Relaxed structures from a DFT study of these cases:
- a layer of atomic F on the Ir(111) surface; 5.2 F atoms/nm²
- subsurface interstitial F under the Ir(111) surface
- inward diffusion of F at the Ir(111) surface
- outward diffusion of F at the Ir(111) surface
- the transition state for diffusion of F into the Ir(111) surface

They can include metastable forms, forms that only their symmetry keeps from distorting, and reference structures, such as a clean host or a free molecule. Many lattices were held, and may come from another functional. Learned potentials proposed many of the starting structures, and made any amorphous part.

A slab (3 F and 54 Ir atoms), relaxed in rev-vdW-DF2 with the first 18 atoms held:
57
Lattice="8.1915 0 0 -4.0958 7.0941 0 0 0 24.6" pbc="T T F"
Ir 1.365 0.788 5.5
Ir 4.096 0.788 5.5
Ir 6.826 0.788 5.5
Ir 0 3.153 5.5
Ir 2.731 3.153 5.5
Ir 5.461 3.153 5.5
Ir -1.365 5.518 5.5
Ir 1.365 5.518 5.5
Ir 4.096 5.518 5.5
Ir 0 0 7.73
Ir 2.731 0 7.73
Ir 5.461 0 7.73
Ir -1.365 2.365 7.73
Ir 1.365 2.365 7.73
Ir 4.096 2.365 7.73
Ir -2.73 4.729 7.73
Ir 0 4.729 7.73
Ir 2.73 4.729 7.73
Ir 0 1.577 9.938
Ir 2.731 1.577 9.938
Ir 5.461 1.577 9.937
Ir -1.365 3.941 9.938
Ir 1.365 3.941 9.937
Ir 4.096 3.941 9.938
Ir -2.73 6.306 9.937
Ir 0 6.306 9.939
Ir 2.731 6.306 9.938
Ir 1.365 0.786 12.171
Ir 4.098 0.79 12.171
Ir 6.824 0.79 12.171
Ir 0.002 3.155 12.171
Ir 2.728 3.155 12.171
Ir 5.461 3.15 12.171
Ir -1.368 5.519 12.171
Ir 1.365 5.515 12.171
Ir 4.098 5.519 12.171
Ir 5.461 0.019 14.396
Ir 1.365 2.384 14.396
Ir 4.112 2.356 14.395
Ir 6.81 2.356 14.396
Ir -2.731 4.748 14.396
Ir 0.016 4.72 14.396
Ir 2.714 4.72 14.396
Ir -4.08 7.085 14.396
Ir -1.382 7.085 14.396
Ir 0.001 1.577 16.541
Ir 2.731 1.576 16.541
Ir -1.364 3.941 16.54
Ir 4.097 3.942 16.54
Ir 0.001 6.307 16.54
Ir 2.732 6.306 16.541
Ir 5.462 1.577 16.629
Ir 1.366 3.941 16.63
Ir -2.73 6.306 16.629
F 5.464 1.577 18.588
F 1.37 3.942 18.589
F -2.724 6.307 18.588

A slab (3 F and 54 Ir atoms), relaxed in rev-vdW-DF2 with the first 18 atoms held:
57
Lattice="8.1915 0 0 -4.0958 7.0941 0 0 0 24.6" pbc="T T F"
Ir 1.365 0.788 5.5
Ir 4.096 0.788 5.5
Ir 6.826 0.788 5.5
Ir 0 3.153 5.5
Ir 2.731 3.153 5.5
Ir 5.461 3.153 5.5
Ir -1.365 5.518 5.5
Ir 1.365 5.518 5.5
Ir 4.096 5.518 5.5
Ir 0 0 7.73
Ir 2.731 0 7.73
Ir 5.461 0 7.73
Ir -1.365 2.365 7.73
Ir 1.365 2.365 7.73
Ir 4.096 2.365 7.73
Ir -2.73 4.729 7.73
Ir 0 4.729 7.73
Ir 2.73 4.729 7.73
Ir 0.003 1.578 9.936
Ir 2.727 1.58 9.939
Ir 5.461 1.579 9.933
Ir -1.366 3.941 9.936
Ir 1.367 3.94 9.939
Ir 4.094 3.943 9.941
Ir -2.733 6.305 9.939
Ir 0 6.303 9.937
Ir 2.732 6.302 9.938
Ir 1.366 0.786 12.17
Ir 4.099 0.785 12.164
Ir 6.823 0.79 12.164
Ir -0.001 3.153 12.165
Ir 2.73 3.152 12.173
Ir 5.461 3.151 12.173
Ir -1.366 5.521 12.171
Ir 1.363 5.518 12.173
Ir 4.096 5.518 12.178
Ir -1.366 2.366 14.361
Ir 1.365 2.381 14.405
Ir 4.098 2.382 14.395
Ir 0.012 4.723 14.397
Ir 2.731 4.708 14.441
Ir 5.443 4.742 14.431
Ir -4.079 7.082 14.395
Ir -1.382 7.085 14.391
Ir 1.366 7.092 14.357
Ir -0.033 1.577 16.548
Ir 2.745 1.555 16.539
Ir -1.353 3.908 16.541
Ir 0.02 6.33 16.543
Ir 2.696 6.354 16.548
Ir 5.477 1.558 16.552
Ir 1.336 3.94 16.624
Ir 4.108 3.913 16.611
Ir -2.722 6.333 16.61
F 1.294 3.929 18.573
F 4.134 3.874 18.551
F -2.703 6.381 18.56

A slab (3 F and 54 Ir atoms), relaxed in rev-vdW-DF2 with the first 18 atoms held:
57
Lattice="8.1915 0 0 -4.0958 7.0941 0 0 0 24.6" pbc="T T F"
Ir 1.365 0.788 5.5
Ir 4.096 0.788 5.5
Ir 6.826 0.788 5.5
Ir 0 3.153 5.5
Ir 2.731 3.153 5.5
Ir 5.461 3.153 5.5
Ir -1.365 5.518 5.5
Ir 1.365 5.518 5.5
Ir 4.096 5.518 5.5
Ir 0 0 7.73
Ir 2.731 0 7.73
Ir 5.461 0 7.73
Ir -1.365 2.365 7.73
Ir 1.365 2.365 7.73
Ir 4.096 2.365 7.73
Ir -2.73 4.729 7.73
Ir 0 4.729 7.73
Ir 2.73 4.729 7.73
Ir 0 1.582 9.942
Ir 2.728 1.578 9.935
Ir 5.464 1.578 9.935
Ir -1.361 3.939 9.942
Ir 1.361 3.939 9.942
Ir 4.096 3.938 9.936
Ir -2.728 6.307 9.936
Ir 0 6.303 9.934
Ir 2.728 6.307 9.935
Ir 1.365 0.785 12.172
Ir 4.096 0.788 12.155
Ir 6.827 0.785 12.172
Ir 0 3.153 12.179
Ir 2.733 3.155 12.172
Ir 5.459 3.155 12.172
Ir -1.368 5.518 12.172
Ir 1.368 5.518 12.172
Ir 4.096 5.517 12.156
Ir 0.001 0.017 14.388
Ir -1.349 2.373 14.438
Ir 1.35 2.373 14.437
Ir 4.097 2.364 14.359
Ir -2.715 4.72 14.388
Ir 0 4.71 14.438
Ir 2.716 4.72 14.388
Ir -1.365 7.093 14.359
Ir 1.367 7.092 14.359
Ir 4.096 3.93 16.534
Ir -2.721 6.31 16.534
Ir 2.725 6.309 16.534
Ir 0.001 1.532 16.61
Ir 2.772 1.551 16.551
Ir 5.421 1.551 16.551
Ir -1.404 3.963 16.611
Ir 1.404 3.962 16.61
Ir 0.002 6.353 16.551
F 0.001 1.479 18.552
F -1.451 3.989 18.553
F 1.45 3.989 18.552

A slab (3 F and 54 Ir atoms), relaxed in rev-vdW-DF2 with the first 18 atoms held:
57
Lattice="8.1915 0 0 -4.0958 7.0941 0 0 0 24.6" pbc="T T F"
Ir 1.365 0.788 5.5
Ir 4.096 0.788 5.5
Ir 6.826 0.788 5.5
Ir 0 3.153 5.5
Ir 2.731 3.153 5.5
Ir 5.461 3.153 5.5
Ir -1.365 5.518 5.5
Ir 1.365 5.518 5.5
Ir 4.096 5.518 5.5
Ir 0 0 7.73
Ir 2.731 0 7.73
Ir 5.461 0 7.73
Ir -1.365 2.365 7.73
Ir 1.365 2.365 7.73
Ir 4.096 2.365 7.73
Ir -2.73 4.729 7.73
Ir 0 4.729 7.73
Ir 2.73 4.729 7.73
Ir 0 1.578 9.939
Ir 2.73 1.578 9.939
Ir 5.46 1.576 9.933
Ir -1.364 3.943 9.933
Ir 1.366 3.937 9.94
Ir 4.093 3.943 9.937
Ir -2.733 6.304 9.94
Ir -0.003 6.306 9.94
Ir 2.734 6.307 9.939
Ir 1.365 0.783 12.171
Ir 4.101 0.784 12.172
Ir 6.821 0.782 12.167
Ir 0.002 3.151 12.169
Ir 2.727 3.155 12.174
Ir 5.464 3.153 12.163
Ir -1.369 5.519 12.176
Ir 1.357 5.516 12.161
Ir 4.09 5.518 12.177
Ir 5.469 0.027 14.405
Ir 1.366 2.379 14.403
Ir 4.102 2.365 14.357
Ir 6.821 2.364 14.367
Ir -2.734 4.74 14.403
Ir 0.022 4.718 14.396
Ir 2.74 4.711 14.438
Ir -4.071 7.086 14.398
Ir -1.383 7.083 14.396
Ir -0.027 1.584 16.546
Ir 2.736 1.563 16.53
Ir -1.303 3.955 16.527
Ir 0.003 6.315 16.545
Ir 5.45 1.535 16.589
Ir 1.365 3.931 16.629
Ir 4.074 3.923 16.57
Ir -2.725 6.302 16.622
Ir 2.736 6.334 16.552
F 5.008 2.954 18.269
F 1.382 3.916 18.59
F -2.732 6.257 18.58

A slab (3 F and 54 Ir atoms), relaxed in rev-vdW-DF2 with the first 18 atoms held:
57
Lattice="8.1915 0 0 -4.0958 7.0941 0 0 0 24.6" pbc="T T F"
Ir 1.365 0.788 5.5
Ir 4.096 0.788 5.5
Ir 6.826 0.788 5.5
Ir 0 3.153 5.5
Ir 2.731 3.153 5.5
Ir 5.461 3.153 5.5
Ir -1.365 5.518 5.5
Ir 1.365 5.518 5.5
Ir 4.096 5.518 5.5
Ir 0 0 7.73
Ir 2.731 0 7.73
Ir 5.461 0 7.73
Ir -1.365 2.365 7.73
Ir 1.365 2.365 7.73
Ir 4.096 2.365 7.73
Ir -2.73 4.729 7.73
Ir 0 4.729 7.73
Ir 2.73 4.729 7.73
Ir 0.001 1.58 9.939
Ir 2.729 1.581 9.939
Ir 5.461 1.576 9.929
Ir -1.363 3.944 9.938
Ir 1.365 3.936 9.939
Ir 4.094 3.944 9.938
Ir -2.731 6.305 9.94
Ir -0.004 6.305 9.939
Ir 2.734 6.304 9.939
Ir 1.365 0.787 12.17
Ir 4.098 0.789 12.164
Ir 6.823 0.789 12.164
Ir 0.006 3.159 12.171
Ir 2.725 3.159 12.171
Ir 5.461 3.152 12.167
Ir -1.363 5.519 12.183
Ir 1.364 5.526 12.16
Ir 4.093 5.519 12.183
Ir 1.366 2.37 14.413
Ir 4.101 2.369 14.365
Ir 6.821 2.369 14.365
Ir -2.731 4.745 14.394
Ir -0.002 4.7 14.44
Ir 2.734 4.7 14.441
Ir -4.079 7.09 14.395
Ir -1.382 7.089 14.394
Ir 1.366 7.088 14.362
Ir 5.461 1.493 16.535
Ir -0.049 1.58 16.547
Ir 2.781 1.578 16.547
Ir 0.003 6.326 16.548
Ir 2.727 6.329 16.548
Ir 1.367 3.915 16.631
Ir 4.081 3.95 16.578
Ir -1.349 3.952 16.576
Ir -2.731 6.343 16.597
F 5.451 3.605 18.25
F 1.37 3.919 18.592
F -2.729 6.384 18.554

A slab (3 F and 54 Ir atoms), relaxed in rev-vdW-DF2 with the first 18 atoms held:
57
Lattice="8.1915 0 0 -4.0958 7.0941 0 0 0 24.6" pbc="T T F"
Ir 1.365 0.788 5.5
Ir 4.096 0.788 5.5
Ir 6.826 0.788 5.5
Ir 0 3.153 5.5
Ir 2.731 3.153 5.5
Ir 5.461 3.153 5.5
Ir -1.365 5.518 5.5
Ir 1.365 5.518 5.5
Ir 4.096 5.518 5.5
Ir 0 0 7.73
Ir 2.731 0 7.73
Ir 5.461 0 7.73
Ir -1.365 2.365 7.73
Ir 1.365 2.365 7.73
Ir 4.096 2.365 7.73
Ir -2.73 4.729 7.73
Ir 0 4.729 7.73
Ir 2.73 4.729 7.73
Ir 0 1.578 9.93
Ir 2.73 1.578 9.93
Ir 5.461 1.58 9.93
Ir -1.359 3.94 9.945
Ir 1.365 3.942 9.934
Ir 4.089 3.94 9.945
Ir -2.731 6.305 9.934
Ir -0.003 6.301 9.934
Ir 2.733 6.301 9.934
Ir 1.365 0.768 12.169
Ir 4.107 0.801 12.157
Ir 6.815 0.801 12.157
Ir -0.017 3.156 12.187
Ir 2.748 3.156 12.187
Ir 5.461 3.194 12.16
Ir -1.355 5.521 12.15
Ir 1.365 5.51 12.169
Ir 4.086 5.521 12.15
Ir 2.765 0.033 14.355
Ir 8.156 0.034 14.355
Ir 4.094 2.34 14.372
Ir 6.828 2.34 14.372
Ir 1.365 2.35 14.43
Ir 0.03 4.697 14.415
Ir 2.702 4.697 14.415
Ir 1.365 7.063 14.354
F -2.73 5.135 14.505
Ir 5.461 1.571 16.531
Ir -1.376 3.889 16.538
Ir 4.107 3.888 16.538
Ir -2.731 6.125 16.517
Ir -0.015 6.287 16.529
Ir 2.745 6.287 16.528
Ir -0.089 1.59 16.65
Ir 2.82 1.59 16.65
Ir 1.365 3.936 16.633
Ir 1.365 0.582 18.379
F 1.365 3.91 18.603
F 1.365 0.456 20.263

A slab (3 F and 54 Ir atoms), relaxed in rev-vdW-DF2 with the first 18 atoms held:
57
Lattice="8.1915 0 0 -4.0958 7.0941 0 0 0 24.6" pbc="T T F"
Ir 1.365 0.788 5.5
Ir 4.096 0.788 5.5
Ir 6.826 0.788 5.5
Ir 0 3.153 5.5
Ir 2.731 3.153 5.5
Ir 5.461 3.153 5.5
Ir -1.365 5.518 5.5
Ir 1.365 5.518 5.5
Ir 4.096 5.518 5.5
Ir 0 0 7.73
Ir 2.731 0 7.73
Ir 5.461 0 7.73
Ir -1.365 2.365 7.73
Ir 1.365 2.365 7.73
Ir 4.096 2.365 7.73
Ir -2.73 4.729 7.73
Ir 0 4.729 7.73
Ir 2.73 4.729 7.73
Ir 0.004 1.575 9.939
Ir 2.731 1.578 9.926
Ir 5.462 1.583 9.933
Ir -1.361 3.945 9.946
Ir 1.37 3.939 9.929
Ir 4.102 3.94 9.937
Ir -2.729 6.309 9.935
Ir -0.007 6.303 9.94
Ir 2.735 6.306 9.929
Ir 4.098 0.773 12.143
Ir 1.347 5.519 12.134
Ir 1.375 0.776 12.178
Ir 6.82 0.789 12.163
Ir -0.009 3.16 12.179
Ir 2.759 3.158 12.168
Ir 5.479 3.171 12.173
Ir -1.394 5.503 12.203
Ir 4.106 5.53 12.154
Ir 0.005 0.011 14.349
Ir 4.136 2.279 14.341
Ir 2.644 4.781 14.323
Ir 5.427 0 14.371
Ir -1.326 2.366 14.398
Ir 1.399 2.366 14.392
Ir -0.031 4.734 14.391
Ir -1.385 7.091 14.432
F 4.702 4.401 14.81
Ir -2.876 5.925 16.392
Ir 1.355 3.975 16.549
Ir 2.72 6.306 16.52
Ir 0.155 1.463 16.583
Ir 5.536 1.544 16.563
Ir 2.867 1.9 16.601
Ir -1.275 3.856 16.577
Ir 0.05 6.269 16.614
Ir 4.49 3.693 17.479
Ir 2.337 0.086 18.13
F 4.249 4.275 19.278
F 2.131 0.1 20.005

A slab (3 F and 54 Ir atoms), relaxed in rev-vdW-DF2 with the first 18 atoms held:
57
Lattice="8.1915 0 0 -4.0958 7.0941 0 0 0 24.6" pbc="T T F"
Ir 1.365 0.788 5.5
Ir 4.096 0.788 5.5
Ir 6.826 0.788 5.5
Ir 0 3.153 5.5
Ir 2.731 3.153 5.5
Ir 5.461 3.153 5.5
Ir -1.365 5.518 5.5
Ir 1.365 5.518 5.5
Ir 4.096 5.518 5.5
Ir 0 0 7.73
Ir 2.731 0 7.73
Ir 5.461 0 7.73
Ir -1.365 2.365 7.73
Ir 1.365 2.365 7.73
Ir 4.096 2.365 7.73
Ir -2.73 4.729 7.73
Ir 0 4.729 7.73
Ir 2.73 4.729 7.73
Ir 0.001 1.512 9.896
Ir -1.42 3.975 9.896
Ir 1.422 3.974 9.898
Ir 2.732 1.574 9.961
Ir 5.459 1.576 9.958
Ir 4.095 3.943 9.956
Ir -2.732 6.305 9.961
Ir -0.001 6.309 9.961
Ir 2.732 6.304 9.955
Ir 0 3.153 11.81
Ir 1.361 0.807 12.241
Ir 4.096 0.788 12.203
Ir 6.826 0.805 12.224
Ir 5.475 3.145 12.225
Ir 2.709 3.15 12.222
Ir -1.351 5.505 12.242
Ir 1.352 5.5 12.222
Ir 4.095 5.517 12.261
F -0.024 3.139 13.768
Ir 4.083 2.367 14.432
Ir 1.361 7.082 14.432
Ir 0.016 0.008 14.493
Ir -2.716 4.74 14.493
Ir 2.7 4.712 14.513
Ir -1.367 7.093 14.507
Ir 6.593 2.229 14.676
Ir 1.567 2.262 14.704
Ir 0.011 4.956 14.704
Ir -0.04 1.579 16.679
Ir -1.384 3.903 16.679
Ir 4.114 3.93 16.661
Ir -2.727 6.308 16.723
Ir 2.73 6.326 16.661
Ir 2.843 1.573 16.775
Ir 5.441 1.565 16.847
Ir 1.375 3.948 16.779
Ir 0.054 6.405 16.775
F 1.356 3.942 18.739
F -2.733 6.3 18.685

A slab (3 F and 54 Ir atoms), relaxed in rev-vdW-DF2 with the first 18 atoms held:
57
Lattice="8.1915 0 0 -4.0958 7.0941 0 0 0 24.6" pbc="T T F"
Ir 1.365 0.788 5.5
Ir 4.096 0.788 5.5
Ir 6.826 0.788 5.5
Ir 0 3.153 5.5
Ir 2.731 3.153 5.5
Ir 5.461 3.153 5.5
Ir -1.365 5.518 5.5
Ir 1.365 5.518 5.5
Ir 4.096 5.518 5.5
Ir 0 0 7.73
Ir 2.731 0 7.73
Ir 5.461 0 7.73
Ir -1.365 2.365 7.73
Ir 1.365 2.365 7.73
Ir 4.096 2.365 7.73
Ir -2.73 4.729 7.73
Ir 0 4.729 7.73
Ir 2.73 4.729 7.73
Ir 0.005 1.576 9.934
Ir 2.728 1.582 9.946
Ir 5.458 1.575 9.93
Ir -1.363 3.945 9.934
Ir 1.364 3.94 9.934
Ir 4.094 3.941 9.93
Ir -2.73 6.306 9.934
Ir 0.003 6.3 9.946
Ir 2.729 6.305 9.93
Ir 1.357 0.795 12.151
Ir 4.059 0.767 12.161
Ir 6.808 0.79 12.157
Ir 2.735 3.136 12.187
Ir 5.454 3.136 12.157
Ir 0.004 3.155 12.168
Ir -1.364 5.507 12.151
Ir 1.352 5.53 12.187
Ir 4.111 5.527 12.169
Ir 5.481 0.01 14.372
Ir 8.141 0.012 14.355
Ir -1.341 2.379 14.355
Ir 1.376 2.405 14.415
Ir 4.114 2.377 14.372
Ir 0.041 4.719 14.416
Ir 2.74 4.735 14.431
Ir 5.446 4.68 14.355
F -1.735 6.881 14.511
Ir 0.019 1.573 16.529
Ir 2.781 1.587 16.536
Ir 5.463 1.577 16.532
Ir -1.358 3.959 16.529
Ir 0.035 6.345 16.535
Ir -2.585 6.389 16.529
Ir 1.367 3.942 16.634
Ir 4.125 3.857 16.652
Ir 2.673 6.373 16.652
Ir 4.264 5.613 18.39
F 1.389 3.956 18.604
F 4.383 5.676 20.273

A slab (3 F and 54 Ir atoms), relaxed in rev-vdW-DF2 with the first 18 atoms held:
57
Lattice="8.1915 0 0 -4.0958 7.0941 0 0 0 24.6" pbc="T T F"
Ir 1.365 0.788 5.5
Ir 4.096 0.788 5.5
Ir 6.826 0.788 5.5
Ir 0 3.153 5.5
Ir 2.731 3.153 5.5
Ir 5.461 3.153 5.5
Ir -1.365 5.518 5.5
Ir 1.365 5.518 5.5
Ir 4.096 5.518 5.5
Ir 0 0 7.73
Ir 2.731 0 7.73
Ir 5.461 0 7.73
Ir -1.365 2.365 7.73
Ir 1.365 2.365 7.73
Ir 4.096 2.365 7.73
Ir -2.73 4.729 7.73
Ir 0 4.729 7.73
Ir 2.73 4.729 7.73
Ir 5.461 1.576 9.948
Ir 1.382 3.951 9.909
Ir 4.08 3.951 9.909
Ir 2.73 6.288 9.909
Ir 0.002 1.577 9.951
Ir 2.729 1.568 9.952
Ir -1.364 3.943 9.951
Ir -2.724 6.31 9.951
Ir -0.008 6.309 9.952
Ir 6.826 0.567 12.071
Ir 0.196 3.266 12.069
Ir 5.269 3.263 12.071
Ir 1.343 0.8 12.221
Ir 4.119 0.802 12.212
Ir 2.731 3.139 12.24
Ir -1.366 5.492 12.221
Ir 1.354 5.525 12.239
Ir 4.113 5.528 12.256
F -1.354 2.372 13.057
Ir 5.486 0.021 14.437
Ir 4.126 2.376 14.437
Ir -1.377 7.087 14.449
Ir 0 0.012 14.489
Ir 1.341 2.389 14.49
Ir -2.72 4.724 14.489
Ir 0.009 4.697 14.49
Ir 2.722 4.725 14.521
Ir 6.804 2.35 15.046
Ir 2.752 1.577 16.647
Ir 0.011 6.323 16.648
Ir 1.367 3.942 16.726
Ir 4.136 3.895 16.653
Ir -2.744 6.297 16.731
Ir 2.712 6.364 16.654
Ir 0.131 1.5 16.817
Ir -1.366 4.091 16.815
Ir 5.332 1.502 16.879
F 1.411 3.967 18.69
F -2.798 6.265 18.706

A slab (3 F and 54 Ir atoms), relaxed in rev-vdW-DF2 with the first 18 atoms held:
57
Lattice="8.1915 0 0 -4.0958 7.0941 0 0 0 24.6" pbc="T T F"
Ir 1.365 0.788 5.5
Ir 4.096 0.788 5.5
Ir 6.826 0.788 5.5
Ir 0 3.153 5.5
Ir 2.731 3.153 5.5
Ir 5.461 3.153 5.5
Ir -1.365 5.518 5.5
Ir 1.365 5.518 5.5
Ir 4.096 5.518 5.5
Ir 0 0 7.73
Ir 2.731 0 7.73
Ir 5.461 0 7.73
Ir -1.365 2.365 7.73
Ir 1.365 2.365 7.73
Ir 4.096 2.365 7.73
Ir -2.73 4.729 7.73
Ir 0 4.729 7.73
Ir 2.73 4.729 7.73
Ir -0.003 1.582 9.939
Ir 2.73 1.595 9.936
Ir 5.462 1.579 9.931
Ir -1.366 3.937 9.933
Ir 1.364 3.939 9.93
Ir 4.098 3.939 9.932
Ir 0.015 6.294 9.942
Ir 2.73 6.303 9.938
Ir -2.748 6.292 9.953
Ir 2.728 3.099 12.139
Ir 1.321 5.545 12.143
Ir 4.136 5.542 12.149
Ir 1.362 0.788 12.16
Ir 4.101 0.793 12.167
Ir 6.823 0.771 12.16
Ir 0.018 3.159 12.186
Ir 5.447 3.156 12.181
Ir -1.366 5.517 12.173
F 2.779 4.76 13.85
Ir 0.03 0.007 14.409
Ir 5.449 0.008 14.392
Ir -1.362 2.37 14.392
Ir 1.357 2.37 14.388
Ir 4.093 2.358 14.379
Ir -2.678 4.747 14.418
Ir 0.004 4.725 14.392
Ir -1.359 7.078 14.398
Ir 2.736 1.604 16.539
Ir 1.492 3.908 16.54
Ir 4.049 3.97 16.482
Ir 2.719 6.256 16.461
Ir -0.003 1.577 16.551
Ir 5.483 1.564 16.562
Ir -1.451 3.866 16.602
Ir -2.763 6.298 16.593
Ir 0.021 6.418 16.595
Ir 0.034 4.731 18.361
F -2.701 6.244 18.572
F 0.098 4.741 20.244

A slab (3 F and 54 Ir atoms), relaxed in rev-vdW-DF2 with the first 18 atoms held:
57
Lattice="8.1915 0 0 -4.0958 7.0941 0 0 0 24.6" pbc="T T F"
Ir 1.365 0.788 5.5
Ir 4.096 0.788 5.5
Ir 6.826 0.788 5.5
Ir 0 3.153 5.5
Ir 2.731 3.153 5.5
Ir 5.461 3.153 5.5
Ir -1.365 5.518 5.5
Ir 1.365 5.518 5.5
Ir 4.096 5.518 5.5
Ir 0 0 7.73
Ir 2.731 0 7.73
Ir 5.461 0 7.73
Ir -1.365 2.365 7.73
Ir 1.365 2.365 7.73
Ir 4.096 2.365 7.73
Ir -2.73 4.729 7.73
Ir 0 4.729 7.73
Ir 2.73 4.729 7.73
Ir -0.001 1.578 9.932
Ir 2.729 1.576 9.93
Ir 5.459 1.575 9.931
Ir -1.364 3.939 9.932
Ir 1.363 3.939 9.935
Ir 4.096 3.935 9.936
Ir -0.001 6.304 9.93
Ir 2.726 6.308 9.936
Ir -2.73 6.306 9.971
Ir 4.074 5.505 12.142
Ir 1.361 0.79 12.179
Ir 4.097 0.788 12.165
Ir 6.832 0.784 12.175
Ir 2.728 3.147 12.173
Ir 0.002 3.154 12.16
Ir 5.46 3.16 12.176
Ir -1.366 5.513 12.179
Ir 1.36 5.518 12.173
Ir 0.023 0.002 14.4
Ir -1.345 2.376 14.366
Ir 1.352 2.397 14.424
Ir 4.09 2.376 14.37
Ir -2.716 4.747 14.4
Ir 0.022 4.702 14.424
Ir 2.709 4.716 14.404
Ir -1.383 7.084 14.374
Ir 1.373 7.083 14.37
Ir 2.794 1.566 16.518
Ir 4.114 3.936 16.519
Ir 2.737 6.321 16.519
Ir 0.026 6.365 16.518
Ir 0.024 1.539 16.617
Ir 5.445 1.566 16.556
Ir -1.383 3.981 16.617
Ir -2.718 6.312 16.599
F 1.637 4.082 18.25
Ir -0.031 3.135 18.461
F -2.708 6.318 18.576
F -1.359 2.369 19.58

A slab (3 F and 54 Ir atoms), relaxed in rev-vdW-DF2 with the first 18 atoms held:
57
Lattice="8.1915 0 0 -4.0958 7.0941 0 0 0 24.6" pbc="T T F"
Ir 1.365 0.788 5.5
Ir 4.096 0.788 5.5
Ir 6.826 0.788 5.5
Ir 0 3.153 5.5
Ir 2.731 3.153 5.5
Ir 5.461 3.153 5.5
Ir -1.365 5.518 5.5
Ir 1.365 5.518 5.5
Ir 4.096 5.518 5.5
Ir 0 0 7.73
Ir 2.731 0 7.73
Ir 5.461 0 7.73
Ir -1.365 2.365 7.73
Ir 1.365 2.365 7.73
Ir 4.096 2.365 7.73
Ir -2.73 4.729 7.73
Ir 0 4.729 7.73
Ir 2.73 4.729 7.73
Ir 0.004 1.579 9.939
Ir 2.728 1.577 9.939
Ir 5.46 1.577 9.932
Ir -1.366 3.939 9.939
Ir 1.366 3.941 9.935
Ir 4.094 3.943 9.939
Ir -2.734 6.308 9.942
Ir 0.001 6.307 9.939
Ir 2.731 6.301 9.939
Ir 1.366 0.784 12.177
Ir 4.093 0.785 12.175
Ir 6.822 0.79 12.164
Ir -0.002 3.153 12.172
Ir 2.723 3.157 12.167
Ir 5.461 3.156 12.175
Ir -1.37 5.52 12.154
Ir 1.364 5.519 12.172
Ir 4.1 5.519 12.178
Ir 2.705 0.015 14.435
Ir 5.461 0 14.358
Ir -1.366 2.365 14.359
Ir 1.371 2.384 14.422
Ir 4.091 2.366 14.358
Ir -0.001 4.73 14.385
Ir 2.717 4.714 14.422
Ir 5.435 4.743 14.435
Ir -4.083 7.086 14.399
Ir 5.512 1.547 16.53
Ir -1.38 3.903 16.541
Ir 0.025 6.338 16.541
Ir -0.028 1.589 16.552
Ir 2.765 1.564 16.585
Ir 4.124 3.917 16.585
Ir 1.296 3.982 16.608
Ir -2.742 6.313 16.62
Ir 2.705 6.325 16.552
F 3.501 2.709 18.284
F 1.223 4.028 18.559
F -2.73 6.305 18.58

A slab (3 F and 54 Ir atoms), relaxed in rev-vdW-DF2 with the first 18 atoms held:
57
Lattice="8.1915 0 0 -4.0958 7.0941 0 0 0 24.6" pbc="T T F"
Ir 1.365 0.788 5.5
Ir 4.096 0.788 5.5
Ir 6.826 0.788 5.5
Ir 0 3.153 5.5
Ir 2.731 3.153 5.5
Ir 5.461 3.153 5.5
Ir -1.365 5.518 5.5
Ir 1.365 5.518 5.5
Ir 4.096 5.518 5.5
Ir 0 0 7.73
Ir 2.731 0 7.73
Ir 5.461 0 7.73
Ir -1.365 2.365 7.73
Ir 1.365 2.365 7.73
Ir 4.096 2.365 7.73
Ir -2.73 4.729 7.73
Ir 0 4.729 7.73
Ir 2.73 4.729 7.73
Ir 0 1.578 9.947
Ir 2.73 1.566 9.948
Ir 5.46 1.572 9.947
Ir -1.364 3.943 9.949
Ir 1.382 3.947 9.912
Ir 4.079 3.952 9.915
Ir -2.723 6.309 9.949
Ir 2.731 6.289 9.913
Ir -0.006 6.308 9.953
Ir 6.829 0.576 12.076
Ir 0.182 3.263 12.066
Ir 5.263 3.255 12.07
Ir 1.344 0.805 12.211
Ir 4.118 0.797 12.213
Ir 2.725 3.141 12.238
Ir -1.37 5.487 12.219
Ir 1.352 5.525 12.244
Ir 4.119 5.526 12.253
F -1.375 2.386 13.085
Ir 2.723 0.009 14.418
Ir 8.174 0.027 14.45
Ir 4.133 2.386 14.431
Ir 5.482 0.023 14.451
Ir 1.34 2.39 14.493
Ir -2.706 4.74 14.517
Ir 0.022 4.71 14.494
Ir 2.731 4.723 14.521
Ir -1.275 2.354 15.073
Ir 2.787 1.606 16.62
Ir -0.016 6.345 16.642
Ir 2.706 6.333 16.644
Ir 1.374 3.939 16.73
Ir 4.156 3.898 16.657
Ir -2.752 6.28 16.695
Ir 5.365 1.492 16.844
Ir -1.364 4.111 16.839
Ir 0.089 1.464 16.934
F 0.988 0.23 18.534
F 1.441 3.969 18.694

A slab (3 F and 54 Ir atoms), relaxed in rev-vdW-DF2 with the first 18 atoms held:
57
Lattice="8.1915 0 0 -4.0958 7.0941 0 0 0 24.6" pbc="T T F"
Ir 1.365 0.788 5.5
Ir 4.096 0.788 5.5
Ir 6.826 0.788 5.5
Ir 0 3.153 5.5
Ir 2.731 3.153 5.5
Ir 5.461 3.153 5.5
Ir -1.365 5.518 5.5
Ir 1.365 5.518 5.5
Ir 4.096 5.518 5.5
Ir 0 0 7.73
Ir 2.731 0 7.73
Ir 5.461 0 7.73
Ir -1.365 2.365 7.73
Ir 1.365 2.365 7.73
Ir 4.096 2.365 7.73
Ir -2.73 4.729 7.73
Ir 0 4.729 7.73
Ir 2.73 4.729 7.73
Ir 0 1.576 9.936
Ir 2.726 1.575 9.938
Ir 5.462 1.575 9.938
Ir -1.369 3.943 9.935
Ir 1.355 3.939 9.937
Ir 4.101 3.939 9.934
Ir -2.733 6.306 9.928
Ir -0.001 6.303 9.935
Ir 2.728 6.313 9.937
Ir 0.014 3.164 12.148
Ir 1.343 0.793 12.174
Ir 4.113 0.804 12.166
Ir 6.823 0.785 12.166
Ir 5.48 3.135 12.179
Ir 2.743 3.157 12.153
Ir -1.369 5.5 12.172
Ir 1.365 5.52 12.167
Ir 4.105 5.502 12.162
Ir 2.708 0.006 14.384
Ir 5.455 0.012 14.387
Ir 1.446 2.388 14.375
Ir 4.109 2.379 14.373
Ir -2.735 4.737 14.378
Ir 0.014 4.767 14.403
Ir 2.705 4.762 14.397
Ir 4.104 7.046 14.356
F -1.022 2.364 14.458
Ir -0.164 1.707 16.421
Ir 2.725 1.587 16.547
Ir 5.413 1.621 16.535
Ir 4.101 3.938 16.537
Ir 1.334 3.934 16.577
Ir -1.451 3.971 16.583
Ir -2.652 6.274 16.601
Ir 2.626 6.295 16.599
Ir -0.018 6.363 16.564
Ir 0.011 0.199 18.319
F 1.316 3.86 18.549
F 0.111 0.309 20.197
